Relaxed structures from a DFT study of interstitial H in amorphous In-Ga oxide (In:Ga = 1:2)

They can include metastable forms and reference structures, such as a clean host or a free molecule. Learned potentials proposed many of the starting structures, and made any amorphous part.

A periodic cell (Ga48HIn24O108, charge +1), relaxed in HSE06:
181
Lattice="13.1812 0 0 0 13.1812 0 0 0 13.1812" pbc="T T T"
O 5.957 10.713 0.106
O 8.081 8.584 0.161
In 1.325 8.71 0.173
Ga 8.213 0.57 0.257
In 3.789 10.852 0.253
O 2.868 4.487 0.45
O 1.585 1.888 0.508
O 7.912 5.342 0.647
Ga 9.738 8.666 0.865
O 8.548 12.084 0.936
O 8.722 2.167 1.043
In 12.014 6.484 1.009
O 5.272 7.359 0.971
Ga 4.88 0.587 1.05
In 7.024 3.476 1.06
O 3.328 12.74 1.101
O 1.689 10.555 1.437
Ga 10.499 11.819 1.396
In 7.258 7.139 1.584
Ga 6.966 11.285 1.576
O 4.622 2.308 1.69
Ga 0.736 12.111 1.663
In 10.746 2.173 1.824
O 10.164 10.04 2.029
O 9.371 7.345 2.1
O 2.176 8.066 2.078
O 12.287 11.359 2.069
Ga 2.386 4.836 2.172
Ga 1.253 2.021 2.294
O 12.732 2.812 2.328
O 12.523 8.048 2.271
O 4.212 10.083 2.318
O 5.772 12.569 2.319
O 0.632 5.566 2.354
O 10.417 0.157 2.476
O 11.094 5.172 2.504
O 7.449 9.957 2.669
In 4.297 7.774 2.786
O 1.097 0.285 2.913
Ga 12.091 9.753 2.973
O 6.622 3.498 3.072
Ga 2.368 9.943 3.137
O 2.337 3.234 3.161
Ga 12.614 4.411 3.232
O 3.476 5.817 3.25
Ga 0.875 7.488 3.239
O 6.234 7.32 3.422
Ga 4.662 11.519 3.408
Ga 9.928 6.241 3.49
Ga 9.025 9.88 3.611
In 4.669 2.806 3.659
O 10.259 2.41 3.882
O 0.606 9.553 3.918
Ga 9.662 0.587 4.127
O 8.309 5.639 4.109
O 2.907 11.638 4.064
O 7.917 1.118 4.231
In 8.13 3.454 4.449
O 3.327 8.838 4.372
O 10.995 9.863 4.472
H 7.678 11.335 4.622
Ga 1.709 12.934 4.609
O 8.771 8.398 4.692
O 8.652 11.421 4.681
O 1.148 6.701 4.848
O 10.947 6.902 4.833
Ga 7.422 7.15 4.757
O 5.889 11.568 4.802
O 4.973 1.049 4.899
Ga 6.599 0.188 5.025
O 12.456 4.359 5.051
O 4.476 4.026 5.28
In 2.914 5.465 5.251
O 0.269 12.181 5.439
Ga 11.223 3.006 5.571
O 2.327 1.097 5.711
O 12.629 1.737 5.654
Ga 10.428 8.493 5.737
O 10.324 0.089 5.776
O 9.635 3.958 5.787
In 12.589 6.312 5.918
In 13.045 10.166 5.885
Ga 3.14 8.729 6.161
Ga 12.126 13.155 6.296
O 7.208 3.277 6.386
O 3.736 6.977 6.433
O 6.852 7.5 6.504
O 12.154 8.418 6.518
Ga 3.949 0.844 6.56
O 1.89 4.387 6.698
O 7.194 12.799 6.739
In 1.019 2.479 6.822
Ga 5.459 3.63 6.778
O 1.669 9.593 6.818
In 5.613 11.124 6.817
In 9.316 11.665 6.812
O 9.418 9.551 6.971
O 11.594 11.335 7.127
O 4.521 9.41 7.226
Ga 8.888 3.391 7.385
Ga 5.331 6.809 7.351
O 4.985 2.023 7.512
O 4.273 12.49 7.508
O 10.864 2.841 7.56
Ga 7.953 8.685 7.628
O 5.177 5.04 7.896
O 0.061 6.43 7.859
O 10.471 7.105 7.934
O 12.242 0.593 8.06
O 7.161 10.354 8.053
O 8.755 1.67 8.154
In 6.76 1.082 8.288
Ga 1.247 5.117 8.298
Ga 12.105 7.855 8.422
O 2.027 1.579 8.455
O 0.213 3.586 8.547
Ga 10.457 1.05 8.594
O 8.54 4.623 8.73
Ga 1.46 9.929 8.66
O 12.836 9.611 8.851
O 1.788 11.73 8.938
O 9.924 12.375 8.948
Ga 11.668 3.542 9.042
O 8.053 7.573 9.019
Ga 11.604 11.071 9.007
O 5.234 7.41 9.101
Ga 4.317 9.003 9.102
Ga 9.532 6.198 9.205
In 0.635 0.216 9.348
O 2.319 5.585 9.633
O 2.61 8.915 9.556
Ga 6.769 11.148 9.708
In 3.67 12.141 9.72
O 6.622 2.533 9.839
O 10.987 5.01 9.81
O 5.029 10.547 9.844
In 4.392 5.281 9.896
O 6.639 12.932 9.87
O 4.186 0.92 9.98
Ga 2.823 2.121 10.063
O 11.072 2.061 10.123
Ga 7.578 4.003 10.213
O 12.074 7.573 10.312
Ga 7.011 7.047 10.416
O 10.676 10.157 10.411
O 12.433 12.192 10.359
O 6.372 5.34 10.56
O 3.428 3.581 11.008
O 8.796 6.406 11.023
O 1.395 1.259 11.078
O 7.899 10.634 11.054
In 9.614 11.868 11.09
In 5.756 1.37 11.297
In 12.186 5.795 11.271
Ga 11.698 8.975 11.401
O 6.076 8.247 11.497
Ga 10.019 2.206 11.645
O 8.823 3.623 11.604
O 0.32 4.222 11.555
O 3.85 6.308 11.662
O 3.053 11.967 11.746
O 9.065 0.619 11.772
In 2.052 5.353 11.816
Ga 12.693 11.63 12.101
O 13.173 9.847 12.154
Ga 7.018 9.613 12.302
In 0.105 2.365 12.37
Ga 9.135 5.309 12.451
Ga 4.563 7.691 12.517
O 3.964 1.378 12.568
O 5.831 3.323 12.607
Ga 2.391 0.291 12.678
O 3.276 8.984 12.696
O 0.525 6.777 12.758
O 10.945 11.768 12.77
O 10.928 5.329 12.854
O 11.33 2.164 12.968
Ga 4.04 3.174 13.048
O 11.072 8.168 12.955
O 6.423 0.561 13.11
O 0.559 12.742 13.112

A periodic cell (Ga48HIn24O108, charge +1), relaxed in r2SCAN:
181
Lattice="13.1812 0 0 0 13.1812 0 0 0 13.1812" pbc="T T T"
O 5.896 10.773 0.024
O 8.05 8.619 0.202
In 1.296 8.677 0.174
In 3.731 10.854 0.209
Ga 8.216 0.589 0.278
O 2.881 4.486 0.432
O 1.593 1.898 0.509
O 7.873 5.29 0.653
O 8.522 12.086 0.944
Ga 4.847 0.613 1.037
In 11.903 6.509 1.017
O 5.267 7.314 0.968
Ga 9.685 8.735 0.969
O 8.696 2.168 1.094
In 6.945 3.428 1.1
O 3.291 12.759 1.091
O 1.691 10.546 1.381
Ga 10.479 11.804 1.438
Ga 6.872 11.366 1.496
In 7.259 7.091 1.576
O 4.724 2.361 1.657
Ga 0.744 12.103 1.653
In 10.718 2.162 1.896
O 12.294 11.304 2.001
O 9.4 7.27 2.052
O 2.199 8.036 2.063
Ga 2.415 4.809 2.165
O 10.068 10.078 2.201
Ga 1.251 2.007 2.296
O 12.733 2.798 2.349
O 12.527 8.039 2.274
O 4.197 10.076 2.263
O 5.727 12.62 2.344
O 0.66 5.554 2.379
O 10.443 0.131 2.509
O 11.086 5.114 2.514
O 7.228 10 2.597
In 4.325 7.761 2.789
O 1.056 0.271 2.918
Ga 12.107 9.75 2.978
O 6.627 3.559 3.132
Ga 2.391 9.911 3.083
O 2.368 3.201 3.157
Ga 12.635 4.403 3.245
O 3.501 5.8 3.244
Ga 0.891 7.442 3.223
O 6.275 7.352 3.433
Ga 4.636 11.484 3.392
Ga 9.932 6.203 3.483
Ga 8.678 10.168 3.639
In 4.691 2.772 3.668
O 0.686 9.517 3.856
O 10.238 2.338 3.96
O 2.873 11.615 4.034
Ga 9.586 0.351 4.174
O 7.905 1.132 4.213
O 8.33 5.682 4.169
O 3.385 8.853 4.368
In 8.162 3.376 4.476
O 8.775 8.598 4.63
O 11.298 9.994 4.606
O 8.766 11.74 4.582
Ga 1.709 12.925 4.599
O 5.002 0.981 4.849
O 10.97 6.985 4.755
Ga 7.491 7.234 4.754
O 5.817 11.48 4.793
Ga 6.63 0.025 4.858
O 1.162 6.728 4.88
O 12.436 4.38 5.066
In 2.93 5.461 5.247
O 4.468 4.001 5.287
O 0.284 12.172 5.485
O 12.674 1.772 5.619
Ga 11.202 2.995 5.558
Ga 10.476 8.604 5.582
O 2.346 1.103 5.669
O 9.637 3.997 5.829
In 13.178 10.094 5.806
O 10.337 0.14 5.924
In 12.565 6.336 5.929
Ga 12.161 0.059 6.224
Ga 3.189 8.693 6.152
O 7.212 3.189 6.436
O 3.82 6.956 6.409
Ga 3.987 0.818 6.488
O 6.96 7.563 6.521
O 12.139 8.416 6.567
O 1.901 4.408 6.713
O 7.111 12.829 6.699
In 1.073 2.484 6.808
Ga 5.466 3.634 6.776
In 5.591 11.097 6.809
In 9.02 11.801 6.793
O 1.709 9.515 6.856
O 9.52 9.673 6.919
H 11.024 10.438 7.059
O 4.559 9.359 7.246
O 11.679 11.151 7.232
Ga 5.422 6.84 7.34
Ga 8.894 3.376 7.415
O 4.909 2.041 7.499
O 4.242 12.475 7.487
O 10.884 2.771 7.553
Ga 8.108 8.718 7.648
O 5.252 5.062 7.885
O 13.173 6.398 7.905
O 12.241 0.455 8.036
O 10.393 7.143 7.957
O 7.27 10.425 8.001
In 6.718 1.14 8.236
O 8.752 1.649 8.195
Ga 1.22 5.111 8.309
O 2.033 1.544 8.449
O 0.227 3.548 8.549
Ga 12.052 7.847 8.455
Ga 10.464 0.996 8.556
O 8.518 4.633 8.735
Ga 1.453 9.877 8.699
O 1.754 11.693 8.917
O 9.929 12.327 8.941
Ga 11.677 3.5 9.038
O 12.841 9.556 8.978
O 5.258 7.397 9.11
O 8.068 7.656 9.078
Ga 4.333 8.985 9.126
Ga 11.627 11.053 9.145
Ga 9.523 6.193 9.243
In 0.635 0.203 9.36
O 2.308 5.606 9.625
O 2.632 8.902 9.608
Ga 6.795 11.172 9.68
In 3.652 12.135 9.673
O 6.556 2.571 9.797
O 10.972 4.966 9.796
O 5.058 10.562 9.79
O 6.687 12.961 9.835
In 4.394 5.296 9.865
O 4.204 0.907 9.968
Ga 2.837 2.111 10.043
O 11.106 2.005 10.119
Ga 7.552 4.004 10.218
O 11.932 7.538 10.349
Ga 6.998 7.064 10.427
O 12.421 12.21 10.422
O 10.633 10.141 10.463
O 6.364 5.354 10.582
O 3.426 3.583 10.99
O 8.781 6.394 11.045
O 7.88 10.624 11.048
O 1.407 1.261 11.078
In 9.575 11.879 11.114
In 5.792 1.342 11.281
In 12.168 5.747 11.276
O 0.316 4.181 11.533
O 6.048 8.256 11.506
Ga 11.647 8.951 11.454
Ga 10.027 2.196 11.63
O 8.813 3.596 11.587
O 3.846 6.29 11.655
O 3.009 11.975 11.709
O 9.032 0.632 11.773
In 2.029 5.355 11.811
O 13.15 9.829 12.155
Ga 12.662 11.612 12.161
Ga 6.99 9.622 12.307
In 0.072 2.33 12.386
O 5.861 3.311 12.542
Ga 9.096 5.27 12.464
Ga 4.544 7.675 12.523
O 3.968 1.383 12.556
Ga 2.376 0.311 12.656
O 3.248 8.961 12.671
O 0.471 6.753 12.754
O 10.903 11.741 12.803
Ga 4.055 3.206 12.949
O 10.893 5.298 12.858
O 11.294 2.148 12.999
O 11.021 8.229 13.042
O 6.419 0.533 13.122
O 0.529 12.771 13.116

A periodic cell (Ga48HIn24O108, charge +1), relaxed in HSE06:
181
Lattice="13.1812 0 0 0 13.1812 0 0 0 13.1812" pbc="T T T"
O 5.899 10.763 0.02
O 8.046 8.627 0.209
In 1.319 8.688 0.164
In 3.74 10.862 0.214
Ga 8.206 0.589 0.266
O 2.883 4.488 0.437
O 1.566 1.885 0.522
O 7.878 5.302 0.64
O 8.514 12.094 0.938
Ga 4.843 0.619 1.042
In 11.937 6.525 1.002
O 5.257 7.318 0.964
Ga 9.68 8.728 0.977
O 8.703 2.163 1.081
In 6.978 3.441 1.093
O 3.297 12.759 1.084
O 1.695 10.547 1.388
Ga 10.476 11.799 1.433
Ga 6.869 11.37 1.488
In 7.246 7.095 1.559
O 4.71 2.354 1.677
Ga 0.742 12.098 1.661
In 10.722 2.137 1.888
O 12.29 11.301 2.004
O 9.358 7.287 2.069
O 2.196 8.044 2.057
Ga 2.413 4.799 2.171
O 10.058 10.082 2.192
Ga 1.235 2.003 2.309
O 12.52 8.031 2.298
O 4.197 10.081 2.266
O 5.72 12.615 2.332
O 12.718 2.8 2.353
O 0.666 5.552 2.372
O 10.438 0.126 2.5
O 11.102 5.167 2.498
O 7.22 10.026 2.607
In 4.322 7.758 2.786
O 1.058 0.264 2.932
Ga 12.12 9.749 2.979
O 6.652 3.54 3.116
Ga 2.394 9.913 3.084
O 2.354 3.198 3.153
Ga 12.624 4.415 3.229
O 3.485 5.807 3.25
Ga 0.899 7.437 3.213
O 6.272 7.342 3.413
Ga 4.645 11.483 3.392
Ga 9.931 6.221 3.477
Ga 8.677 10.17 3.633
In 4.724 2.768 3.672
O 10.252 2.336 3.947
O 0.688 9.531 3.86
O 2.881 11.618 4.034
Ga 9.596 0.354 4.169
O 7.92 1.132 4.238
O 8.338 5.681 4.174
O 3.382 8.847 4.357
In 8.168 3.384 4.475
O 8.763 8.602 4.624
O 11.298 9.983 4.598
O 8.788 11.737 4.577
Ga 1.713 12.915 4.614
Ga 7.486 7.232 4.737
O 10.941 6.98 4.781
O 5.814 11.499 4.803
Ga 6.65 0.027 4.886
O 5.028 0.99 4.857
O 1.155 6.722 4.867
O 12.418 4.401 5.046
In 2.932 5.462 5.247
O 4.46 3.986 5.283
Ga 11.212 3.003 5.549
O 0.28 12.176 5.505
O 12.697 1.797 5.645
Ga 10.462 8.609 5.579
O 2.359 1.078 5.701
O 9.642 3.976 5.823
In 13.157 10.099 5.802
O 10.362 0.132 5.905
In 12.564 6.354 5.911
Ga 3.176 8.701 6.141
Ga 12.177 0.09 6.228
O 7.215 3.242 6.412
O 3.808 6.964 6.398
Ga 4.016 0.81 6.486
O 6.934 7.556 6.5
O 12.126 8.427 6.564
O 1.907 4.412 6.709
O 7.147 12.8 6.711
In 1.101 2.493 6.822
Ga 5.468 3.631 6.772
O 1.698 9.534 6.838
In 5.598 11.091 6.806
In 9.065 11.793 6.763
O 9.48 9.661 6.909
H 11.011 10.371 7.104
O 4.541 9.374 7.23
O 11.618 11.125 7.247
Ga 5.405 6.831 7.33
Ga 8.887 3.365 7.401
O 4.958 2.023 7.492
O 10.877 2.756 7.549
O 4.279 12.479 7.497
Ga 8.07 8.709 7.639
O 5.216 5.058 7.875
O 0.005 6.416 7.875
O 12.236 0.428 8.047
O 10.408 7.156 7.992
O 7.229 10.391 8.015
O 8.746 1.634 8.159
In 6.732 1.105 8.261
Ga 1.213 5.123 8.298
O 2.008 1.569 8.481
O 0.208 3.573 8.526
Ga 12.067 7.85 8.459
Ga 10.458 0.993 8.563
O 8.534 4.608 8.74
Ga 1.453 9.893 8.683
O 1.779 11.703 8.927
Ga 11.664 3.499 9.023
O 8.046 7.616 9.045
O 12.845 9.569 8.965
O 9.927 12.335 8.969
O 5.242 7.398 9.093
Ga 4.322 8.988 9.103
Ga 9.52 6.181 9.234
Ga 11.626 11.059 9.156
In 0.642 0.197 9.361
O 2.295 5.583 9.63
O 2.623 8.897 9.573
Ga 6.78 11.154 9.683
In 3.667 12.14 9.689
O 6.599 2.532 9.826
O 10.986 4.971 9.79
O 5.042 10.551 9.795
O 6.649 12.938 9.841
In 4.377 5.307 9.86
O 4.187 0.914 9.984
O 11.084 2.015 10.11
Ga 2.822 2.114 10.075
Ga 7.556 3.995 10.219
Ga 6.991 7.047 10.411
O 11.986 7.543 10.361
O 12.447 12.2 10.423
O 6.351 5.339 10.549
O 10.651 10.146 10.484
O 3.43 3.589 10.998
O 8.769 6.383 11.029
O 7.878 10.624 11.047
O 1.389 1.263 11.091
In 9.573 11.87 11.12
In 5.768 1.347 11.29
In 12.173 5.747 11.268
O 6.062 8.238 11.506
Ga 11.66 8.945 11.466
Ga 10.028 2.192 11.633
O 8.824 3.603 11.589
O 0.32 4.197 11.561
O 3.834 6.304 11.645
O 3.028 11.986 11.718
O 9.044 0.625 11.777
In 2.035 5.354 11.817
O 13.148 9.828 12.178
Ga 12.662 11.61 12.164
Ga 6.991 9.614 12.302
In 0.078 2.347 12.396
Ga 9.107 5.278 12.455
Ga 4.545 7.679 12.516
O 3.955 1.398 12.567
O 5.862 3.31 12.572
Ga 2.371 0.307 12.667
O 3.261 8.974 12.672
O 10.899 5.336 12.847
O 0.487 6.769 12.762
O 10.904 11.751 12.801
O 11.303 2.159 12.994
Ga 4.061 3.212 12.97
O 6.41 0.542 13.116
O 11.019 8.233 13.052
O 0.539 12.751 13.124

A periodic cell (Ga48HIn24O108, charge +1), relaxed in r2SCAN:
181
Lattice="13.1812 0 0 0 13.1812 0 0 0 13.1812" pbc="T T T"
In 1.347 8.721 0.096
O 5.923 10.739 0.052
O 8.104 8.613 0.184
In 3.764 10.875 0.215
Ga 8.216 0.578 0.274
O 2.885 4.495 0.444
O 1.596 1.908 0.506
O 7.896 5.312 0.678
O 8.533 12.076 0.944
Ga 4.859 0.606 1.043
In 12.034 6.48 1.038
O 5.25 7.34 0.968
Ga 9.731 8.703 0.976
O 8.697 2.164 1.08
In 6.967 3.44 1.099
O 3.298 12.762 1.097
O 1.696 10.562 1.373
Ga 10.484 11.801 1.41
Ga 6.9 11.34 1.521
In 7.235 7.139 1.56
Ga 0.743 12.121 1.634
O 4.706 2.344 1.681
In 10.724 2.165 1.882
O 2.126 8.05 2.026
O 12.301 11.309 1.995
O 9.341 7.286 2.092
Ga 2.388 4.827 2.166
O 10.101 10.066 2.191
Ga 1.26 2.018 2.297
O 4.193 10.07 2.285
O 5.737 12.594 2.332
O 12.738 2.79 2.358
O 0.612 5.554 2.354
O 10.458 0.13 2.477
O 11.058 5.064 2.488
O 12.35 7.933 2.549
O 7.285 9.97 2.611
In 4.3 7.782 2.786
O 1.083 0.277 2.902
Ga 12.091 9.797 3.011
O 6.639 3.542 3.132
Ga 2.368 9.957 3.095
O 2.354 3.228 3.167
O 3.457 5.836 3.246
Ga 12.617 4.385 3.255
Ga 0.908 7.52 3.289
Ga 9.819 6.075 3.392
O 6.257 7.355 3.43
Ga 4.653 11.491 3.406
In 4.714 2.736 3.691
Ga 8.742 10.145 3.653
O 10.234 2.342 3.926
H 11.537 7.442 3.865
O 0.653 9.538 3.876
O 2.892 11.627 4.038
Ga 9.619 0.354 4.151
O 7.914 1.093 4.198
O 8.301 5.667 4.249
O 3.297 8.818 4.353
In 8.154 3.303 4.488
O 10.996 6.995 4.583
O 11.228 9.975 4.621
O 8.864 11.721 4.581
Ga 1.719 12.942 4.596
O 8.788 8.576 4.681
Ga 7.461 7.248 4.762
O 5.851 11.456 4.797
O 5.051 0.953 4.884
O 1.127 6.682 4.883
Ga 6.689 13.169 4.931
O 12.381 4.386 5.071
In 2.922 5.431 5.246
O 4.478 3.987 5.294
O 0.296 12.188 5.444
O 12.678 1.746 5.626
Ga 11.197 2.931 5.569
O 2.374 1.109 5.672
Ga 10.412 8.677 5.725
O 9.637 3.955 5.807
O 10.351 0.272 5.902
In 13.044 10.164 5.894
In 12.575 6.276 5.987
Ga 3.126 8.699 6.15
Ga 12.159 13.167 6.307
O 7.22 3.169 6.447
O 3.76 6.956 6.411
Ga 4.002 0.808 6.509
O 6.877 7.567 6.51
O 12.107 8.341 6.5
O 1.863 4.393 6.698
O 7.222 12.744 6.73
In 1.045 2.45 6.837
Ga 5.475 3.614 6.792
O 1.638 9.523 6.823
In 5.613 11.077 6.813
In 9.302 11.754 6.76
O 9.426 9.623 7.027
O 11.62 11.354 7.135
O 4.482 9.382 7.246
Ga 5.355 6.832 7.342
Ga 8.91 3.382 7.42
O 4.947 2.016 7.518
O 4.282 12.468 7.507
O 10.884 2.838 7.581
Ga 7.97 8.709 7.671
O 5.227 5.052 7.883
O 0.051 6.426 7.932
O 10.459 7.022 7.881
O 12.288 0.632 8.063
O 7.111 10.316 8.101
In 6.766 1.09 8.236
O 8.772 1.676 8.233
Ga 1.255 5.105 8.319
Ga 12.051 7.839 8.441
O 2.052 1.535 8.452
Ga 10.486 1.043 8.586
O 0.255 3.559 8.594
O 8.524 4.624 8.745
Ga 1.433 9.881 8.668
O 12.798 9.577 8.835
O 1.76 11.688 8.908
O 8.091 7.572 9.041
Ga 11.575 11.062 9.004
O 9.942 12.378 8.95
Ga 11.702 3.518 9.069
O 5.244 7.407 9.108
Ga 4.293 8.987 9.126
Ga 9.537 6.173 9.219
In 0.638 0.194 9.37
O 2.342 5.602 9.63
O 2.579 8.868 9.579
Ga 6.733 11.148 9.729
In 3.647 12.139 9.68
O 6.577 2.549 9.803
O 10.983 4.981 9.823
In 4.421 5.293 9.881
O 4.994 10.533 9.889
O 6.654 12.94 9.854
O 4.19 0.909 9.986
Ga 2.835 2.12 10.047
O 11.119 2.036 10.155
Ga 7.567 3.982 10.226
O 11.935 7.574 10.336
Ga 7.048 7.045 10.44
O 10.64 10.145 10.41
O 12.405 12.185 10.365
O 6.389 5.345 10.589
O 3.431 3.584 11.007
O 1.404 1.272 11.081
O 8.82 6.411 11.056
O 7.889 10.634 11.054
In 9.596 11.883 11.079
In 5.785 1.338 11.281
In 12.178 5.789 11.281
Ga 11.639 8.985 11.447
O 6.101 8.238 11.514
Ga 10.024 2.205 11.65
O 8.821 3.615 11.612
O 0.315 4.212 11.562
O 3.862 6.298 11.661
O 2.997 11.982 11.72
O 9.046 0.63 11.777
In 2.054 5.342 11.807
O 13.177 9.848 12.098
Ga 12.67 11.629 12.106
Ga 7.028 9.62 12.311
In 0.074 2.342 12.38
Ga 9.121 5.292 12.481
Ga 4.572 7.689 12.502
O 3.974 1.384 12.569
O 5.857 3.319 12.565
O 3.296 8.993 12.641
Ga 2.378 0.321 12.659
O 0.506 6.786 12.75
O 10.915 11.717 12.777
O 10.919 5.353 12.879
O 11.302 2.169 13.005
Ga 4.055 3.199 12.982
O 6.421 0.527 13.119
O 11.123 8.254 13.093
O 0.518 12.783 13.097

A periodic cell (Ga48HIn24O108, charge +1), relaxed in HSE06:
181
Lattice="13.1812 0 0 0 13.1812 0 0 0 13.1812" pbc="T T T"
O 5.923 10.734 0.047
In 1.359 8.724 0.098
O 8.093 8.624 0.195
In 3.768 10.878 0.217
Ga 8.206 0.573 0.259
O 1.568 1.893 0.521
O 2.881 4.496 0.451
O 7.903 5.324 0.664
O 8.524 12.082 0.939
In 12.049 6.499 1.028
O 5.243 7.34 0.967
Ga 9.722 8.704 0.98
Ga 4.852 0.61 1.052
O 8.707 2.154 1.064
In 7.009 3.454 1.088
O 3.301 12.757 1.087
O 1.697 10.561 1.384
Ga 10.48 11.795 1.406
In 7.225 7.139 1.544
Ga 6.895 11.345 1.513
Ga 0.744 12.116 1.642
O 4.675 2.331 1.709
In 10.726 2.135 1.877
O 2.13 8.055 2.023
O 12.298 11.309 1.998
O 9.311 7.3 2.095
Ga 2.377 4.823 2.173
O 10.091 10.071 2.187
Ga 1.24 2.017 2.31
O 0.608 5.559 2.348
O 4.196 10.071 2.286
O 5.729 12.589 2.324
O 12.717 2.791 2.36
O 10.449 0.121 2.473
O 11.066 5.11 2.473
O 12.357 7.945 2.541
O 7.274 9.997 2.623
In 4.301 7.774 2.787
O 1.085 0.272 2.914
Ga 12.104 9.8 3.012
O 6.674 3.519 3.112
Ga 2.376 9.957 3.093
O 2.316 3.237 3.168
Ga 12.605 4.397 3.238
O 3.447 5.838 3.249
Ga 0.912 7.526 3.281
Ga 9.823 6.1 3.385
O 6.261 7.348 3.413
Ga 4.662 11.484 3.408
In 4.764 2.73 3.697
Ga 8.735 10.149 3.65
O 10.245 2.337 3.916
H 11.543 7.456 3.859
O 0.659 9.54 3.877
O 2.9 11.628 4.035
Ga 9.626 0.351 4.153
O 7.928 1.091 4.226
O 8.319 5.672 4.252
O 3.302 8.816 4.344
In 8.171 3.302 4.486
O 11.004 7.012 4.572
O 11.24 9.975 4.618
O 8.876 11.718 4.584
Ga 1.726 12.934 4.609
Ga 7.463 7.247 4.749
O 8.789 8.577 4.671
O 5.845 11.469 4.81
O 5.078 0.96 4.892
O 1.133 6.683 4.869
Ga 6.706 13.164 4.956
O 12.366 4.406 5.052
In 2.929 5.426 5.243
O 4.474 3.968 5.288
O 0.303 12.187 5.465
Ga 11.21 2.935 5.565
O 2.389 1.086 5.7
O 12.693 1.76 5.659
Ga 10.408 8.692 5.718
O 9.645 3.935 5.802
O 10.372 0.257 5.89
In 13.036 10.163 5.895
In 12.59 6.293 5.962
Ga 3.119 8.7 6.138
Ga 12.17 13.174 6.32
O 7.225 3.228 6.42
O 3.76 6.958 6.394
Ga 4.031 0.801 6.507
O 6.867 7.56 6.495
O 12.093 8.341 6.497
O 1.868 4.396 6.694
In 9.326 11.751 6.746
O 7.24 12.722 6.745
In 1.068 2.457 6.846
Ga 5.48 3.613 6.789
O 1.633 9.531 6.81
In 5.614 11.071 6.815
O 9.396 9.627 7.006
O 11.61 11.348 7.141
O 4.469 9.389 7.23
Ga 5.349 6.825 7.332
Ga 8.903 3.373 7.408
O 4.994 2.001 7.511
O 4.308 12.471 7.515
O 10.873 2.824 7.58
Ga 7.958 8.699 7.666
O 5.197 5.049 7.875
O 0.045 6.428 7.904
O 10.45 7.053 7.92
O 12.282 0.611 8.081
O 7.08 10.287 8.108
O 8.763 1.659 8.192
In 6.776 1.058 8.264
Ga 1.243 5.111 8.308
Ga 12.056 7.838 8.444
O 2.029 1.56 8.483
Ga 10.478 1.042 8.589
O 0.233 3.578 8.57
Ga 1.433 9.895 8.655
O 8.537 4.601 8.753
O 12.801 9.581 8.823
O 1.777 11.698 8.918
O 8.061 7.547 9.022
Ga 11.581 11.066 9.012
O 9.945 12.378 8.967
Ga 11.687 3.518 9.057
O 5.223 7.405 9.092
Ga 4.284 8.99 9.104
Ga 9.529 6.165 9.219
In 0.643 0.192 9.375
O 2.325 5.581 9.632
O 2.573 8.871 9.552
Ga 6.722 11.13 9.729
In 3.657 12.143 9.692
O 6.618 2.51 9.839
O 10.995 4.989 9.819
In 4.4 5.306 9.873
O 4.981 10.527 9.88
O 6.619 12.918 9.861
O 4.173 0.914 10.001
O 11.091 2.047 10.146
Ga 2.82 2.123 10.077
Ga 7.569 3.975 10.23
O 11.981 7.576 10.346
Ga 7.032 7.03 10.43
O 10.658 10.148 10.424
O 12.431 12.171 10.367
O 6.372 5.33 10.56
O 3.433 3.591 11.013
O 8.802 6.4 11.043
O 1.387 1.274 11.094
O 7.886 10.633 11.052
In 9.597 11.87 11.081
In 5.759 1.34 11.293
In 12.184 5.788 11.276
O 6.104 8.224 11.516
Ga 11.65 8.978 11.455
O 8.829 3.619 11.616
O 0.318 4.225 11.585
Ga 10.022 2.199 11.655
O 3.847 6.311 11.651
O 3.018 11.991 11.726
O 9.057 0.618 11.779
In 2.06 5.337 11.812
O 13.172 9.843 12.126
Ga 12.67 11.623 12.111
Ga 7.025 9.614 12.306
In 0.079 2.359 12.391
Ga 9.133 5.298 12.471
Ga 4.567 7.691 12.501
O 3.96 1.4 12.582
O 5.853 3.319 12.604
O 3.299 9.001 12.648
Ga 2.373 0.317 12.668
O 0.514 6.797 12.758
O 10.914 11.723 12.776
O 10.925 5.386 12.868
O 11.309 2.173 13.001
Ga 4.058 3.204 13.012
O 6.409 0.538 13.117
O 11.108 8.257 13.094
O 0.529 12.759 13.103
